Relaxed structures: La2PdAs2

In La2PdAs2, one Pd atom in 6 was replaced by Ni or Pt. All runs used one cell of 30 atoms, in which the atoms and the lattice relaxed.

La2PdAs2 (P63/mmc), relaxed in r2SCAN+rVV10:
{"group": "P6_3/mmc", "cell": {"a": 4.386, "c": 15.069}, "sites": [["As", "2a", 0, 0, 0], ["As", "2c", "1/3", "2/3", 0.25], ["La", "4f", "1/3", "2/3", 0.6182], ["Pd", "2b", 0, 0, 0.25]]}

La2PdAs2 (P63/mmc), relaxed in HSE06:
{"group": "P6_3/mmc", "cell": {"a": 4.397, "c": 15.063}, "sites": [["As", "2a", 0, 0, 0], ["As", "2d", "1/3", "2/3", 0.75], ["La", "4f", "1/3", "2/3", 0.1184], ["Pd", "2b", 0, 0, 0.25]]}

La2PdAs2 (P63/mmc), relaxed in HISS:
{"group": "P6_3/mmc", "cell": {"a": 4.397, "c": 15.057}, "sites": [["As", "2a", 0, 0, 0], ["As", "2c", "1/3", "2/3", 0.25], ["La", "4f", "1/3", "2/3", 0.6186], ["Pd", "2b", 0, 0, 0.25]]}

Ni substituting for Pd in La2PdAs2 (P63/mmc), 1 in 6, relaxed in r2SCAN:
{"group": "P-62m", "cell": {"a": 7.579, "c": 15.2}, "sites": [["As", "2e", 0, 0, 0.2508], ["As", "3f", 0, 0.3334, 0], ["As", "3g", 0, 0.6819, 0.5], ["As", "4h", "1/3", "2/3", 0.2504], ["La", "6i", 0, 0.3336, 0.3688], ["La", "6i", 0, 0.6669, 0.1323], ["Ni", "1b", 0, 0, 0.5], ["Pd", "1a", 0, 0, 0], ["Pd", "2c", "1/3", "2/3", 0], ["Pd", "2d", "1/3", "2/3", 0.5]]}

Ni substituting for Pd in La2PdAs2 (P63/mmc), 1 in 6, relaxed in PBEsol:
{"group": "P-62m", "cell": {"a": 7.495, "c": 14.975}, "sites": [["As", "2e", 0, 0, 0.249], ["As", "3f", 0, 0.3192, 0], ["As", "3g", 0, 0.6666, 0.5], ["As", "4h", "1/3", "2/3", 0.2496], ["La", "6i", 0, 0.3331, 0.3672], ["La", "6i", 0, 0.6664, 0.1313], ["Ni", "1a", 0, 0, 0], ["Pd", "1b", 0, 0, 0.5], ["Pd", "2c", "1/3", "2/3", 0], ["Pd", "2d", "1/3", "2/3", 0.5]]}

Ni substituting for Pd in La2PdAs2 (P63/mmc), 1 in 6, relaxed in r2SCAN+rVV10:
{"group": "P-62m", "cell": {"a": 7.553, "c": 15.116}, "sites": [["As", "2e", 0, 0, 0.2492], ["As", "3f", 0, 0.3183, 0], ["As", "3g", 0, 0.6666, 0.5], ["As", "4h", "1/3", "2/3", 0.2497], ["La", "6i", 0, 0.3331, 0.3677], ["La", "6i", 0, 0.6662, 0.1312], ["Ni", "1a", 0, 0, 0], ["Pd", "1b", 0, 0, 0.5], ["Pd", "2c", "1/3", "2/3", 0], ["Pd", "2d", "1/3", "2/3", 0.5]]}

Ni substituting for Pd in La2PdAs2 (P63/mmc), 1 in 6, relaxed in HSE06:
{"group": "P-62m", "cell": {"a": 7.575, "c": 15.095}, "sites": [["As", "2e", 0, 0, 0.2493], ["As", "3f", 0, 0.3195, 0], ["As", "3g", 0, 0.6666, 0.5], ["As", "4h", "1/3", "2/3", 0.2495], ["La", "6i", 0, 0.3333, 0.368], ["La", "6i", 0, 0.667, 0.1309], ["Ni", "1a", 0, 0, 0], ["Pd", "1b", 0, 0, 0.5], ["Pd", "2c", "1/3", "2/3", 0], ["Pd", "2d", "1/3", "2/3", 0.5]]}

Ni substituting for Pd in La2PdAs2 (P63/mmc), 1 in 6, relaxed in HISS:
{"group": "P-62m", "cell": {"a": 7.576, "c": 15.086}, "sites": [["As", "2e", 0, 0, 0.2493], ["As", "3f", 0, 0.3193, 0], ["As", "3g", 0, 0.6667, 0.5], ["As", "4h", "1/3", "2/3", 0.2495], ["La", "6i", 0, 0.3333, 0.3682], ["La", "6i", 0, 0.6671, 0.1307], ["Ni", "1a", 0, 0, 0], ["Pd", "1b", 0, 0, 0.5], ["Pd", "2c", "1/3", "2/3", 0], ["Pd", "2d", "1/3", "2/3", 0.5]]}

Pt substituting for Pd in La2PdAs2 (P63/mmc), 1 in 6, relaxed in r2SCAN:
{"group": "P-62m", "cell": {"a": 7.615, "c": 15.188}, "sites": [["As", "2e", 0, 0, 0.2485], ["As", "3f", 0, 0.3332, 0], ["As", "3g", 0, 0.6664, 0.5], ["As", "4h", "1/3", "2/3", 0.2502], ["La", "6i", 0, 0.3319, 0.368], ["La", "6i", 0, 0.6663, 0.1317], ["Pd", "1a", 0, 0, 0], ["Pd", "2c", "1/3", "2/3", 0], ["Pd", "2d", "1/3", "2/3", 0.5], ["Pt", "1b", 0, 0, 0.5]]}

Pt substituting for Pd in La2PdAs2 (P63/mmc), 1 in 6, relaxed in PBEsol:
{"group": "P-62m", "cell": {"a": 7.535, "c": 14.948}, "sites": [["As", "2e", 0, 0, 0.2485], ["As", "3f", 0, 0.3332, 0], ["As", "3g", 0, 0.6658, 0.5], ["As", "4h", "1/3", "2/3", 0.2502], ["La", "6i", 0, 0.3319, 0.3677], ["La", "6i", 0, 0.6663, 0.132], ["Pd", "1a", 0, 0, 0], ["Pd", "2c", "1/3", "2/3", 0], ["Pd", "2d", "1/3", "2/3", 0.5], ["Pt", "1b", 0, 0, 0.5]]}

Pt substituting for Pd in La2PdAs2 (P63/mmc), 1 in 6, relaxed in r2SCAN+rVV10:
{"group": "P-62m", "cell": {"a": 7.59, "c": 15.101}, "sites": [["As", "2e", 0, 0, 0.2515], ["As", "3f", 0, 0.3337, 0], ["As", "3g", 0, 0.6668, 0.5], ["As", "4h", "1/3", "2/3", 0.2498], ["La", "6i", 0, 0.3337, 0.3682], ["La", "6i", 0, 0.668, 0.132], ["Pd", "1b", 0, 0, 0.5], ["Pd", "2c", "1/3", "2/3", 0], ["Pd", "2d", "1/3", "2/3", 0.5], ["Pt", "1a", 0, 0, 0]]}

Pt substituting for Pd in La2PdAs2 (P63/mmc), 1 in 6, relaxed in HSE06:
{"group": "P-62m", "cell": {"a": 7.608, "c": 15.091}, "sites": [["As", "2e", 0, 0, 0.2487], ["As", "3f", 0, 0.3333, 0], ["As", "3g", 0, 0.6669, 0.5], ["As", "4h", "1/3", "2/3", 0.2502], ["La", "6i", 0, 0.3322, 0.3682], ["La", "6i", 0, 0.6664, 0.1315], ["Pd", "1a", 0, 0, 0], ["Pd", "2c", "1/3", "2/3", 0], ["Pd", "2d", "1/3", "2/3", 0.5], ["Pt", "1b", 0, 0, 0.5]]}

Pt substituting for Pd in La2PdAs2 (P63/mmc), 1 in 6, relaxed in HISS:
{"group": "P-62m", "cell": {"a": 7.607, "c": 15.087}, "sites": [["As", "2e", 0, 0, 0.2513], ["As", "3f", 0, 0.3325, 0], ["As", "3g", 0, 0.6667, 0.5], ["As", "4h", "1/3", "2/3", 0.2498], ["La", "6i", 0, 0.3335, 0.3687], ["La", "6i", 0, 0.6677, 0.1316], ["Pd", "1b", 0, 0, 0.5], ["Pd", "2c", "1/3", "2/3", 0], ["Pd", "2d", "1/3", "2/3", 0.5], ["Pt", "1a", 0, 0, 0]]}
